Relaxed structures from a DFT study of interstitial H near the interface of Si4O5N2 on Si(001)

They can include metastable forms and reference structures, such as a clean host or a free molecule. Learned potentials proposed many of the starting structures, and made any amorphous part.

A periodic cell (H7N22O54Si154, charge +1), relaxed in r2SCAN:
237
Lattice="11.5491 0 0 0 11.5491 0 -0.5436 -0.5228 28.8671" pbc="T T T"
O 10.923 7.276 0.17
O 0.4 11.349 0.292
O 3.307 11.318 0.318
Si 10.308 11.417 0.507
Si 9.311 3.835 0.575
O 5.152 6.019 0.588
Si 4.946 11.248 0.64
Si 2.202 3.549 0.666
Si 4.571 7.531 0.655
Si 5.197 3.281 0.866
Si 9.493 7.448 1.037
Si 2.273 7.585 1.023
Si 1.849 11.347 1.119
Si 9.563 1.783 1.818
O 5.575 8.073 1.816
Si 5.473 5.246 2.05
Si 1.794 5.52 2.025
Si 9.559 9.586 1.974
Si 5.489 1.446 2.153
Si 1.84 1.819 2.237
Si 9.376 5.505 2.238
Si 5.54 9.657 2.293
Si 1.82 9.422 2.383
Si 7.588 1.717 3.275
Si 11.357 1.856 3.419
Si 7.39 5.603 3.43
Si 11.406 5.552 3.434
Si 7.619 9.649 3.4
Si 3.647 5.557 3.513
Si 11.345 9.452 3.525
Si 3.695 1.718 3.642
Si 3.692 9.558 3.742
Si 7.498 3.646 4.745
Si 7.501 7.608 4.716
Si 7.588 -0.071 4.829
Si 11.356 7.493 4.819
Si 11.365 11.445 4.792
Si 3.701 3.682 4.922
Si 11.38 3.698 4.868
Si 3.699 7.508 4.881
Si 3.644 11.438 5.058
Si 9.41 7.528 6.146
Si 9.481 -0.109 6.202
Si 1.748 3.68 6.244
Si 5.645 3.669 6.224
Si 9.416 3.697 6.172
Si 1.736 7.529 6.194
Si 5.641 7.552 6.192
Si 5.66 11.423 6.229
Si 1.671 11.431 6.261
Si 9.421 5.626 7.549
Si 1.71 9.471 7.542
Si 9.447 9.475 7.518
Si 1.727 1.778 7.619
Si 5.628 1.763 7.601
Si 9.457 1.79 7.579
Si 1.747 5.625 7.585
Si 5.651 5.624 7.56
Si 5.619 9.478 7.559
Si 3.682 1.752 8.928
Si 3.7 5.631 8.922
Si 11.357 5.629 8.933
Si 3.65 9.494 8.877
Si 7.54 9.487 8.917
Si 11.36 9.482 8.912
Si 7.539 1.758 8.951
Si 11.368 1.778 8.965
Si 7.536 5.628 8.957
Si -0.172 -0.163 10.318
Si 3.662 -0.17 10.289
Si 7.527 -0.162 10.326
Si -0.172 3.694 10.301
Si 3.688 3.676 10.267
Si 7.524 3.68 10.283
Si -0.171 7.585 10.28
Si 3.663 7.595 10.26
Si 7.535 7.581 10.287
Si 9.44 3.644 11.624
Si 1.775 3.659 11.641
Si 5.601 3.685 11.636
Si 9.466 7.606 11.636
Si 5.586 7.66 11.616
Si 1.767 -0.171 11.692
Si 5.568 -0.161 11.668
Si 9.459 -0.155 11.688
Si 1.751 7.56 11.661
Si 9.483 5.614 12.849
Si 5.54 5.696 12.854
Si 5.566 1.758 13.022
Si 1.759 5.587 12.968
Si 1.75 1.756 13.065
Si 9.446 1.761 13.062
Si 1.807 9.463 13.085
Si 5.619 9.524 13.117
Si 9.452 9.495 13.081
Si 7.519 5.774 14.05
Si -0.21 5.438 14.255
Si 3.696 5.673 14.315
Si -0.18 1.711 14.445
Si 7.483 1.725 14.387
Si 3.678 1.813 14.443
Si -0.148 9.421 14.404
Si 3.716 9.461 14.533
Si 7.559 9.625 14.521
Si 7.33 3.858 15.294
Si -0.121 7.364 15.532
Si 7.53 7.55 15.597
Si -0.178 -0.235 15.813
Si 3.742 -0.1 15.825
Si -0.261 3.613 15.842
Si 3.613 3.807 15.754
Si 3.734 7.476 15.877
Si 7.626 -0.014 16.064
Si 9.069 3.856 16.755
Si 5.623 4.445 16.807
Si 9.49 7.083 16.774
Si 5.777 6.798 16.949
Si 1.687 6.878 16.933
Si 1.752 0.177 17.03
H 1.736 1.676 17.053
Si 1.705 4.372 17.071
Si 5.587 -0.042 17.32
N 9.285 5.428 17.419
Si 9.686 -0.037 17.478
O 8.308 2.762 17.797
O 1.373 7.838 18.242
O 5.369 10.111 18.226
N 5.659 1.342 18.447
O 6.041 3.957 18.358
N 9.779 7.631 18.419
O 10.245 1.119 18.541
O 6.273 6.974 18.516
O 9.487 10.238 18.47
Si 6.904 2.605 18.618
O 1.982 3.717 18.564
Si 9.704 6.006 18.947
Si 1.847 -0.055 19.363
Si 9.397 8.936 19.42
O 11.129 5.434 19.47
N 3.562 -0.106 19.633
O 3.418 8.664 19.584
Si 4.429 9.938 19.563
Si 1.808 8.373 19.695
Si 4.543 1.318 19.802
Si 7.137 7.067 19.879
Si 10.872 1.321 20.039
N 1.048 1.487 19.963
Si 1.925 3.037 20.036
N 7.805 8.666 20.011
O 7.4 2.337 20.131
N 8.487 5.929 20.133
N 1.186 9.989 20.062
N 3.487 2.524 20.584
O 1.354 7.1 20.694
O 7.566 -0.292 20.805
Si 0.452 5.697 20.816
O 10.369 9.023 20.774
O 5.417 9.703 20.827
O 10.606 -0.002 20.925
O 10.149 2.503 20.901
H 6.161 6.846 20.948
O 1.328 4.293 20.989
Si 7.023 9.754 21.052
Si 7.045 1.19 21.241
Si -0.104 10.193 21.181
N 5.368 1.152 21.362
Si 9.018 5.634 21.724
N 10.749 5.863 22.036
H 2.893 0.526 22.105
Si 3.877 1.61 22.08
O 8.625 4.153 22.248
Si 9.255 2.663 22.262
O 7.996 1.65 22.471
O 8.091 6.65 22.605
O 7.342 9.277 22.595
O 0.535 10.363 22.679
Si 7.233 7.829 23.285
O 5.647 7.435 23.356
O 10.17 2.451 23.573
O 3.951 2.05 23.657
H 1.302 4.762 23.715
Si 10.979 6.157 23.712
O 10.779 7.735 24.087
H 6.855 4.794 24.18
Si 1.011 10.887 24.159
N 0.872 5.456 24.313
O 3.228 8.076 24.34
O 2.517 -0.074 24.379
O 9.661 5.528 24.48
O 0.058 0.548 24.639
Si 4.718 7.542 24.675
Si 3.583 1.036 24.916
Si 10.492 1.663 24.942
N 7.803 7.746 24.915
N 0.879 9.477 25.127
N 7.143 4.899 25.156
O 4.689 6.02 25.326
Si 8.467 6.198 25.325
O 4.915 0.266 25.425
H 7.613 4.018 25.381
Si 10.911 8.756 25.351
O 9.777 9.901 25.44
Si 2.196 8.5 25.549
O 9.204 0.923 25.597
N 5.376 8.621 25.828
O 10.984 2.787 25.985
Si 1.364 5.542 25.968
Si 7.048 8.85 26.048
N 7.27 10.559 26.026
O 3.039 1.947 26.142
O 1.826 7.07 26.221
Si 8.902 11.019 26.25
Si 5.674 5.158 26.267
O 2.515 4.481 26.393
Si 5.922 -0.085 26.664
O 10.88 7.902 26.722
O 2.959 9.385 26.651
N 5.111 3.663 26.817
N 8.878 6.143 26.949
Si 3.396 3.271 27.035
N 0.02 5.245 27.007
Si 4.444 9.101 27.187
O 6.479 1.297 27.307
Si -0.378 3.605 27.359
O 6.325 6.027 27.444
Si 10.487 6.499 27.442
O 7.47 8.377 27.547
O 9.225 11.014 27.838
N 5.103 10.529 27.89
Si 6.084 2.732 27.981
Si 7.655 6.809 27.985
O 0.755 2.822 28.185
O 4.371 7.855 28.195
O 9.915 3.61 28.341
O 7.466 3.441 28.427
H 1.218 7.304 28.53
N 3.205 2.981 28.743

A periodic cell (H7N22O54Si154, charge +1), relaxed in r2SCAN:
237
Lattice="11.5491 0 0 0 11.5491 0 -0.5436 -0.5228 28.8671" pbc="T T T"
O 10.876 7.303 0.137
O 0.415 11.343 0.29
O 3.318 11.319 0.319
Si 10.322 11.411 0.486
Si 9.304 3.829 0.56
O 5.16 6.023 0.587
Si 4.958 11.25 0.638
Si 2.201 3.554 0.689
Si 4.576 7.532 0.654
Si 5.186 3.28 0.833
Si 9.463 7.452 1.041
Si 2.278 7.586 1.024
Si 1.862 11.349 1.12
Si 9.579 1.778 1.799
O 5.564 8.069 1.832
Si 5.474 5.234 2.039
Si 1.804 5.525 2.038
Si 9.555 9.593 1.97
Si 5.494 1.455 2.139
Si 1.855 1.815 2.248
Si 9.39 5.497 2.229
Si 5.54 9.658 2.296
Si 1.826 9.424 2.383
Si 7.594 1.722 3.259
Si 11.365 1.855 3.413
Si 7.395 5.597 3.417
Si 11.414 5.556 3.437
Si 7.618 9.65 3.4
Si 3.661 5.559 3.517
Si 11.348 9.45 3.519
Si 3.711 1.716 3.645
Si 3.696 9.56 3.747
Si 7.506 3.645 4.739
Si 7.508 7.603 4.709
Si 7.593 -0.064 4.821
Si 11.36 7.495 4.82
Si 11.366 11.444 4.786
Si 3.708 3.682 4.922
Si 11.383 3.697 4.865
Si 3.706 7.51 4.884
Si 3.651 11.44 5.061
Si 9.413 7.527 6.144
Si 9.484 -0.109 6.199
Si 1.752 3.679 6.241
Si 5.652 3.668 6.221
Si 9.421 3.696 6.17
Si 1.742 7.529 6.193
Si 5.65 7.551 6.191
Si 5.668 11.423 6.228
Si 1.673 11.431 6.257
Si 9.425 5.625 7.548
Si 1.714 9.471 7.54
Si 9.45 9.475 7.516
Si 1.729 1.777 7.617
Si 5.634 1.763 7.599
Si 9.461 1.789 7.578
Si 1.75 5.624 7.584
Si 5.658 5.622 7.558
Si 5.628 9.478 7.557
Si 3.686 1.75 8.925
Si 3.705 5.629 8.92
Si 11.361 5.628 8.933
Si 3.656 9.493 8.873
Si 7.546 9.486 8.917
Si 11.363 9.482 8.909
Si 7.543 1.756 8.95
Si 11.371 1.777 8.965
Si 7.541 5.627 8.957
Si -0.168 -0.164 10.317
Si 3.666 -0.171 10.287
Si 7.531 -0.163 10.326
Si -0.169 3.693 10.301
Si 3.692 3.675 10.265
Si 7.529 3.679 10.283
Si -0.167 7.584 10.278
Si 3.668 7.594 10.257
Si 7.539 7.579 10.287
Si 9.443 3.642 11.625
Si 1.778 3.656 11.64
Si 5.604 3.683 11.635
Si 9.47 7.604 11.636
Si 5.59 7.658 11.615
Si 1.77 -0.173 11.691
Si 5.571 -0.163 11.666
Si 9.463 -0.157 11.689
Si 1.755 7.558 11.659
Si 9.486 5.612 12.849
Si 5.543 5.693 12.853
Si 5.569 1.755 13.022
Si 1.762 5.585 12.967
Si 1.753 1.753 13.064
Si 9.45 1.758 13.062
Si 1.811 9.461 13.084
Si 5.622 9.521 13.116
Si 9.455 9.492 13.081
Si 7.521 5.772 14.05
Si -0.207 5.435 14.254
Si 3.699 5.67 14.314
Si -0.177 1.707 14.446
Si 7.486 1.721 14.387
Si 3.681 1.809 14.443
Si -0.145 9.418 14.404
Si 3.72 9.458 14.533
Si 7.562 9.623 14.521
Si 7.332 3.854 15.293
Si -0.119 7.361 15.532
Si 7.531 7.548 15.598
Si -0.176 -0.239 15.815
Si 3.745 -0.103 15.825
Si -0.258 3.61 15.842
Si 3.617 3.805 15.753
Si 3.736 7.472 15.877
Si 7.628 -0.018 16.064
Si 9.07 3.852 16.755
Si 5.627 4.441 16.808
Si 9.491 7.08 16.775
Si 1.689 6.875 16.933
Si 1.756 0.171 17.032
Si 5.778 6.795 16.952
H 1.739 1.67 17.053
Si 1.708 4.367 17.071
Si 5.589 -0.047 17.322
N 9.283 5.425 17.416
Si 9.689 -0.042 17.48
O 8.311 2.757 17.795
O 1.374 7.836 18.238
O 5.37 10.105 18.224
N 5.662 1.336 18.448
O 6.045 3.951 18.358
N 9.78 7.627 18.42
O 10.247 1.112 18.544
O 6.269 6.973 18.518
O 9.487 10.231 18.47
Si 6.907 2.599 18.619
O 1.988 3.708 18.561
Si 9.701 6 18.946
Si 1.851 -0.061 19.366
Si 9.397 8.931 19.422
O 11.128 5.425 19.461
N 3.566 -0.112 19.632
O 3.419 8.657 19.58
Si 4.431 9.931 19.562
Si 1.81 8.366 19.694
Si 4.548 1.311 19.805
Si 7.135 7.064 19.882
Si 10.875 1.315 20.043
N 1.052 1.48 19.962
Si 1.929 3.03 20.035
N 7.806 8.661 20.014
O 7.405 2.327 20.13
N 8.481 5.923 20.129
N 1.189 9.982 20.064
N 3.49 2.517 20.584
O 1.353 7.091 20.688
O 7.567 -0.301 20.809
Si 0.45 5.687 20.809
O 10.371 9.019 20.774
O 5.418 9.696 20.825
O 10.613 -0.008 20.931
O 10.153 2.498 20.901
O 1.328 4.285 20.984
H 6.161 6.843 20.954
Si 7.024 9.746 21.058
Si 7.052 1.183 21.245
Si -0.099 10.186 21.185
N 5.373 1.148 21.364
Si 9.011 5.628 21.721
N 10.745 5.851 22.024
H 2.9 0.518 22.106
Si 3.882 1.606 22.082
O 8.625 4.148 22.244
Si 9.259 2.663 22.263
O 8.009 1.64 22.471
O 8.105 6.655 22.608
O 7.337 9.268 22.599
O 0.543 10.352 22.683
Si 7.232 7.82 23.297
O 5.647 7.437 23.381
O 10.185 2.463 23.569
O 3.947 2.045 23.658
H 1.268 4.737 23.719
Si 10.974 6.168 23.694
O 10.805 7.76 24.015
Si 1.015 10.887 24.161
N 0.868 5.464 24.299
O 2.524 -0.085 24.388
H 7.078 4.334 24.359
O 3.224 8.091 24.358
O 9.679 5.552 24.5
O 0.066 0.555 24.623
Si 4.708 7.522 24.694
Si 3.583 1.038 24.921
Si 10.507 1.674 24.933
N 7.846 7.756 24.918
N 0.866 9.485 25.145
N 7.11 4.941 25.169
Si 8.353 6.108 25.225
Si 10.883 8.767 25.285
O 4.918 0.276 25.437
O 4.597 6.03 25.37
O 9.776 9.934 25.379
O 9.223 0.945 25.609
Si 2.187 8.508 25.557
N 5.392 8.614 25.838
Si 1.354 5.547 25.949
O 11.046 2.782 25.977
Si 7.068 8.851 26.024
N 7.28 10.564 26.026
O 3.024 1.95 26.139
Si 5.713 5.136 26.159
O 1.763 7.087 26.224
Si 8.912 11.031 26.228
O 2.473 4.471 26.398
O 10.74 7.887 26.644
Si 5.936 -0.073 26.666
O 2.961 9.373 26.669
N 5.094 3.67 26.792
Si 3.397 3.281 27.019
N 0.007 5.246 27.003
N 8.836 6.038 26.955
H 8.756 5.037 27.181
Si 4.457 9.106 27.185
O 6.502 1.305 27.313
Si -0.378 3.598 27.352
O 6.288 6.034 27.405
Si 10.506 6.51 27.429
O 7.549 8.363 27.513
O 9.254 10.992 27.814
Si 6.071 2.754 27.939
N 5.117 10.534 27.89
Si 7.554 6.821 28.014
O 9.829 3.654 28.232
O 4.399 7.878 28.217
O 0.675 2.819 28.268
O 7.427 3.48 28.465
H 1.195 7.297 28.537
N 3.18 2.988 28.729

A periodic cell (H7N22O54Si154, charge -1), relaxed in r2SCAN:
237
Lattice="11.5491 0 0 0 11.5491 0 -0.5436 -0.5228 28.8671" pbc="T T T"
O 10.919 7.31 0.186
O 3.299 11.34 0.33
O 0.384 11.358 0.321
Si 2.109 3.562 0.546
Si 10.291 11.441 0.529
O 5.15 6.047 0.605
Si 4.944 11.277 0.619
Si 9.346 3.896 0.658
Si 4.569 7.557 0.657
Si 5.179 3.317 0.813
Si 9.475 7.457 1.013
Si 2.26 7.601 0.996
Si 1.84 11.373 1.128
Si 9.541 1.809 1.844
O 5.522 8.089 1.871
Si 1.747 5.525 1.971
Si 9.545 9.59 1.971
Si 5.471 1.488 2.128
Si 5.438 5.254 2.053
Si 1.81 1.866 2.202
Si 9.312 5.561 2.296
Si 5.521 9.687 2.292
Si 1.81 9.433 2.37
Si 7.563 1.734 3.274
Si 11.344 1.869 3.416
Si 11.379 5.584 3.421
Si 7.604 9.669 3.397
Si 3.591 5.577 3.485
Si 7.332 5.644 3.462
Si 11.334 9.469 3.519
Si 3.667 1.75 3.607
Si 3.671 9.586 3.741
Si 7.473 3.666 4.743
Si 7.463 7.641 4.733
Si 7.559 -0.05 4.827
Si 11.354 -0.086 4.787
Si 11.343 7.512 4.817
Si 3.676 3.706 4.903
Si 11.365 3.723 4.852
Si 3.674 7.526 4.867
Si 3.619 -0.074 5.041
Si 9.391 7.548 6.139
Si 5.631 -0.109 6.221
Si 9.462 -0.094 6.191
Si 1.729 3.697 6.234
Si 5.617 3.686 6.215
Si 9.401 3.715 6.16
Si 1.72 7.551 6.192
Si 5.605 7.578 6.198
Si 1.654 -0.1 6.258
Si 9.405 5.642 7.539
Si 1.696 9.49 7.541
Si 9.429 9.492 7.512
Si 1.71 1.796 7.614
Si 5.605 1.78 7.594
Si 9.441 1.806 7.568
Si 1.732 5.641 7.578
Si 5.629 5.64 7.554
Si 5.589 9.501 7.561
Si 3.664 1.764 8.925
Si 7.522 1.77 8.939
Si 3.683 5.644 8.92
Si 7.519 5.641 8.947
Si 11.342 5.643 8.925
Si 3.629 9.51 8.884
Si 7.521 9.501 8.908
Si 11.343 9.497 8.906
Si 11.351 1.791 8.959
Si -0.185 -0.15 10.314
Si 3.646 -0.155 10.292
Si 7.512 -0.149 10.318
Si -0.185 3.707 10.295
Si 3.674 3.687 10.264
Si 7.512 3.691 10.272
Si -0.184 7.597 10.273
Si 3.649 7.606 10.26
Si 7.52 7.593 10.278
Si 1.761 3.666 11.637
Si 5.591 3.692 11.627
Si 9.426 3.652 11.616
Si 9.453 7.615 11.629
Si 5.575 7.667 11.611
Si 1.751 -0.162 11.693
Si 5.557 -0.153 11.664
Si 9.445 -0.148 11.683
Si 1.736 7.567 11.659
Si 9.472 5.62 12.841
Si 5.534 5.7 12.847
Si 5.561 1.765 13.016
Si 1.749 5.593 12.965
Si 1.739 1.763 13.063
Si 9.435 1.768 13.055
Si 1.794 9.469 13.085
Si 5.611 9.529 13.113
Si 9.442 9.501 13.077
Si 7.51 5.779 14.045
Si -0.222 5.439 14.247
Si 3.693 5.673 14.308
Si -0.192 1.711 14.441
Si 7.476 1.727 14.385
Si 3.673 1.815 14.435
Si -0.16 9.424 14.406
Si 3.709 9.461 14.529
Si 7.552 9.627 14.52
Si 7.328 3.862 15.289
Si -0.13 7.362 15.527
Si 7.529 7.549 15.596
Si 3.614 3.808 15.747
Si -0.189 -0.231 15.818
Si 3.739 -0.097 15.815
Si -0.267 3.613 15.835
Si 3.737 7.471 15.872
Si 7.624 -0.012 16.063
Si 9.066 3.854 16.752
Si 5.625 4.445 16.805
Si 9.487 7.075 16.78
Si 1.688 6.864 16.915
Si 1.751 0.186 17.018
H 1.731 1.684 17.021
Si 5.783 6.799 16.956
Si 1.704 4.362 17.065
Si 5.583 -0.043 17.313
N 9.287 5.421 17.417
Si 9.683 -0.042 17.498
O 8.306 2.749 17.778
O 1.382 7.824 18.216
O 5.369 10.104 18.204
O 6.047 3.949 18.349
N 5.654 1.34 18.431
N 9.775 7.623 18.414
O 1.986 3.697 18.547
O 6.288 6.973 18.512
O 9.472 10.218 18.46
O 10.236 1.095 18.575
Si 6.906 2.592 18.613
Si 9.702 5.997 18.955
Si 1.851 -0.062 19.348
Si 9.392 8.922 19.426
O 11.134 5.435 19.464
N 3.566 -0.115 19.609
O 3.43 8.65 19.553
Si 4.436 9.929 19.55
Si 1.82 8.356 19.672
Si 4.544 1.31 19.798
Si 7.14 7.055 19.898
N 1.052 1.473 19.953
Si 1.924 3.028 20.032
N 7.804 8.659 20.02
N 1.189 9.972 20
Si 10.877 1.295 20.078
O 7.409 2.314 20.114
N 8.485 5.918 20.128
N 3.488 2.514 20.57
O 1.364 7.091 20.667
O 7.569 -0.302 20.805
Si 0.444 5.694 20.829
O 10.39 8.998 20.752
O 5.422 9.702 20.809
O 10.151 2.472 20.925
H 6.136 6.828 20.936
O 10.651 -0.038 20.959
O 1.322 4.281 20.967
Si 7.026 9.743 21.077
Si 7.057 1.182 21.247
Si -0.062 10.146 21.172
N 5.374 1.148 21.346
Si 9.014 5.647 21.744
N 10.748 5.876 22.034
H 2.905 0.513 22.083
Si 3.884 1.602 22.079
O 8.618 4.153 22.212
Si 9.259 2.675 22.299
O 7.998 1.65 22.471
O 8.094 6.714 22.542
O 7.327 9.281 22.609
O 0.669 10.221 22.619
Si 7.24 7.827 23.333
O 5.651 7.447 23.374
O 3.959 2.037 23.644
O 10.173 2.498 23.596
Si 10.964 6.157 23.735
H 1.046 4.541 23.837
O 10.821 7.737 24.108
Si 1.054 10.828 24.11
N 0.859 5.428 24.291
O 3.247 8.109 24.346
O 2.54 -0.086 24.373
O 0.017 0.465 24.365
H 7.116 4.34 24.408
O 9.622 5.542 24.433
Si 4.727 7.54 24.703
Si 3.604 1.027 24.919
Si 10.647 1.675 24.919
N 7.85 7.768 24.928
N 0.9 9.476 25.139
N 7.107 4.986 25.183
Si 8.397 6.096 25.339
O 4.95 0.265 25.401
O 4.617 6.068 25.405
Si 10.928 8.749 25.386
O 9.81 9.91 25.477
Si 2.203 8.471 25.558
O 9.375 0.95 25.658
O -0.064 2.658 25.849
N 5.405 8.661 25.823
Si 1.315 5.497 25.969
Si 7.092 8.875 26.037
N 7.316 10.602 26.024
O 3.089 1.938 26.142
Si 5.742 5.173 26.192
O 1.795 7.038 26.181
Si 8.956 11.059 26.262
O 2.508 4.475 26.369
Si 5.956 -0.054 26.654
H 9.556 3.47 26.672
O 2.963 9.335 26.685
N 5.12 3.699 26.817
O 10.911 7.919 26.765
Si 3.411 3.294 27.006
N -0.024 5.223 26.992
N 8.883 6.195 26.957
Si 10.933 3.547 27.248
Si 4.475 9.117 27.179
O 6.488 1.326 27.313
O 6.308 6.064 27.44
Si 10.487 6.491 27.447
O 7.467 8.422 27.558
Si 6.133 2.795 27.946
N 5.102 10.568 27.878
O 9.212 11.034 27.87
Si 7.643 6.834 27.954
O 0.662 2.807 28.108
O 4.428 7.914 28.245
O 7.543 3.427 28.453
H 1.214 7.351 28.507
N 3.17 3 28.718
O 10.169 3.773 28.808

A periodic cell (H7N22O54Si154, charge -1), relaxed in r2SCAN:
237
Lattice="11.5491 0 0 0 11.5491 0 -0.5436 -0.5228 28.8671" pbc="T T T"
O 10.935 7.307 0.159
O 3.306 11.319 0.334
O 0.406 11.352 0.316
Si 10.311 11.418 0.514
Si 2.236 3.563 0.622
Si 9.333 3.82 0.593
Si 4.533 7.559 0.645
Si 4.952 11.246 0.614
O 4.929 6 0.664
Si 5.232 3.297 0.806
Si 9.478 7.454 0.976
Si 2.24 7.643 1.008
Si 1.854 11.365 1.134
Si 9.589 1.782 1.84
O 5.558 8.063 1.815
Si 1.8 5.546 1.994
Si 9.561 9.571 1.961
Si 5.5 1.463 2.118
Si 5.426 5.235 2.056
Si 1.855 1.849 2.227
Si 9.371 5.529 2.221
Si 5.538 9.651 2.273
Si 1.808 9.446 2.402
Si 7.59 1.72 3.262
Si 11.377 1.858 3.424
Si 7.377 5.619 3.398
Si 11.405 5.558 3.409
Si 7.619 9.651 3.382
Si 3.622 5.55 3.531
Si 11.33 9.467 3.529
Si 3.714 1.722 3.622
Si 3.696 9.558 3.738
Si 7.491 3.661 4.72
Si 7.494 7.611 4.701
Si 7.582 -0.067 4.814
Si 11.354 7.495 4.805
Si 11.37 11.453 4.798
Si 3.687 3.674 4.926
Si 11.383 3.712 4.857
Si 3.692 7.51 4.882
Si 3.648 11.445 5.045
Si 9.405 7.534 6.131
Si 9.475 -0.101 6.194
Si 1.739 3.677 6.247
Si 5.643 3.676 6.212
Si 9.41 3.707 6.153
Si 1.728 7.536 6.189
Si 5.639 7.558 6.185
Si 5.66 11.428 6.221
Si 1.677 11.434 6.258
Si 9.416 5.632 7.537
Si 1.708 9.475 7.539
Si 9.443 9.481 7.507
Si 1.721 1.777 7.621
Si 5.625 1.771 7.592
Si 9.448 1.801 7.567
Si 1.744 5.629 7.579
Si 5.647 5.628 7.552
Si 5.616 9.484 7.552
Si 3.68 1.757 8.923
Si 7.533 1.765 8.945
Si 3.697 5.637 8.916
Si 7.532 5.633 8.949
Si 11.351 5.635 8.924
Si 3.648 9.498 8.873
Si 7.537 9.493 8.909
Si 11.354 9.489 8.904
Si 11.358 1.781 8.959
Si -0.18 -0.159 10.313
Si 3.659 -0.165 10.285
Si 7.522 -0.156 10.32
Si -0.178 3.7 10.293
Si 3.684 3.682 10.262
Si 7.519 3.687 10.278
Si -0.177 7.59 10.271
Si 3.66 7.599 10.256
Si 7.53 7.586 10.281
Si 9.434 3.65 11.618
Si 1.768 3.665 11.634
Si 5.595 3.692 11.633
Si 9.461 7.611 11.629
Si 5.581 7.665 11.612
Si 1.761 -0.166 11.686
Si 5.563 -0.156 11.665
Si 9.452 -0.152 11.685
Si 1.744 7.565 11.654
Si 9.479 5.619 12.844
Si 5.534 5.703 12.853
Si 5.56 1.764 13.02
Si 1.752 5.593 12.963
Si 1.742 1.762 13.056
Si 9.44 1.766 13.056
Si 1.8 9.467 13.08
Si 5.613 9.527 13.115
Si 9.445 9.498 13.078
Si 7.515 5.783 14.045
Si -0.216 5.443 14.251
Si 3.688 5.682 14.313
Si -0.186 1.714 14.441
Si 7.479 1.729 14.384
Si 3.666 1.82 14.436
Si -0.155 9.425 14.401
Si 3.708 9.465 14.531
Si 7.554 9.628 14.52
Si 7.327 3.865 15.285
Si -0.128 7.368 15.53
Si 7.531 7.553 15.598
Si 3.604 3.814 15.749
Si -0.19 -0.231 15.811
Si 3.724 -0.092 15.816
Si -0.266 3.616 15.838
Si 3.729 7.48 15.883
Si 7.619 -0.01 16.061
Si 9.064 3.862 16.749
Si 5.618 4.45 16.796
Si 9.49 7.085 16.785
Si 1.676 6.885 16.939
Si 1.738 0.172 17.034
H 1.721 1.671 17.047
Si 5.779 6.803 16.954
Si 1.698 4.375 17.075
Si 5.571 -0.034 17.305
N 9.294 5.428 17.412
Si 9.679 -0.039 17.485
O 8.296 2.76 17.773
O 1.349 7.85 18.234
O 5.343 10.108 18.184
O 6.035 3.956 18.341
N 5.644 1.346 18.426
N 9.781 7.629 18.421
O 10.236 1.121 18.538
O 6.284 6.967 18.507
O 9.483 10.226 18.458
Si 6.895 2.602 18.606
O 1.979 3.704 18.554
Si 9.701 5.999 18.956
Si 1.834 -0.058 19.373
Si 9.386 8.931 19.428
O 11.134 5.436 19.467
O 3.399 8.665 19.545
Si 4.413 9.936 19.532
N 3.552 -0.104 19.602
Si 1.792 8.37 19.697
Si 4.535 1.317 19.794
Si 7.136 7.05 19.896
Si 10.861 1.323 20.047
N 1.039 1.484 19.957
Si 1.92 3.036 20.04
N 7.792 8.661 19.997
O 7.399 2.33 20.107
N 8.479 5.906 20.117
N 1.178 9.988 20.071
N 3.483 2.52 20.573
O 1.348 7.096 20.683
O 7.55 -0.295 20.754
Si 0.431 5.695 20.841
O 10.366 9.025 20.77
O 5.402 9.706 20.782
O 10.591 -0.01 20.909
O 10.147 2.503 20.902
H 6.126 6.829 20.929
O 1.321 4.288 20.978
Si 7.006 9.752 21.041
Si 7.051 1.184 21.225
Si -0.112 10.195 21.202
N 5.37 1.15 21.337
Si 9.004 5.65 21.743
N 10.738 5.86 22.042
H 2.905 0.52 22.084
Si 3.888 1.606 22.081
O 8.616 4.155 22.22
Si 9.25 2.68 22.273
O 8.006 1.638 22.446
O 8.104 6.756 22.489
O 7.289 9.312 22.574
O 0.529 10.398 22.685
Si 7.275 7.864 23.318
O 5.702 7.404 23.416
O 3.974 2.035 23.645
O 10.171 2.45 23.572
Si 10.915 6.166 23.749
H 1.132 4.641 23.781
O 10.853 7.77 24.039
Si 1.014 10.901 24.186
N 0.821 5.439 24.319
O 3.26 8.053 24.341
O 2.523 -0.056 24.367
O 9.582 5.604 24.473
O 0.068 0.577 24.65
H 7.326 3.909 24.719
Si 4.746 7.478 24.726
Si 3.608 1.033 24.921
N 7.983 7.873 24.851
Si 10.482 1.679 24.959
N 7.135 4.802 25.15
N 0.902 9.485 25.129
Si 10.917 8.755 25.332
O 4.93 0.236 25.408
Si 8.248 6.101 25.355
O 9.848 9.961 25.449
O 4.622 6.04 25.494
Si 2.219 8.485 25.53
O 9.198 0.931 25.604
N 5.397 8.655 25.798
O 10.963 2.801 26.004
Si 1.352 5.537 25.963
H 6.745 6.62 26.047
Si 7.088 8.801 26.024
O 3.069 1.953 26.131
N 7.297 10.533 26.056
O 1.801 7.069 26.201
Si 5.882 5.241 26.262
Si 8.914 11.02 26.255
O 2.482 4.456 26.384
Si 5.94 -0.11 26.652
O 10.872 7.903 26.698
O 2.975 9.352 26.657
N 5.146 3.68 26.781
Si 3.468 3.308 26.986
N 0.023 5.259 27.03
N 8.866 6.132 26.964
Si 4.477 9.078 27.161
O 6.464 1.27 27.303
Si -0.373 3.626 27.372
Si 10.445 6.504 27.416
O 7.387 8.307 27.557
Si 6.109 2.755 27.899
O 6.311 5.706 27.859
N 5.1 10.518 27.886
O 9.242 11.033 27.852
Si 7.589 6.715 27.97
O 0.764 2.811 28.174
O 4.404 7.84 28.188
O 7.532 3.293 28.441
O 9.977 3.627 28.427
H 1.176 7.38 28.524
N 3.228 2.975 28.711
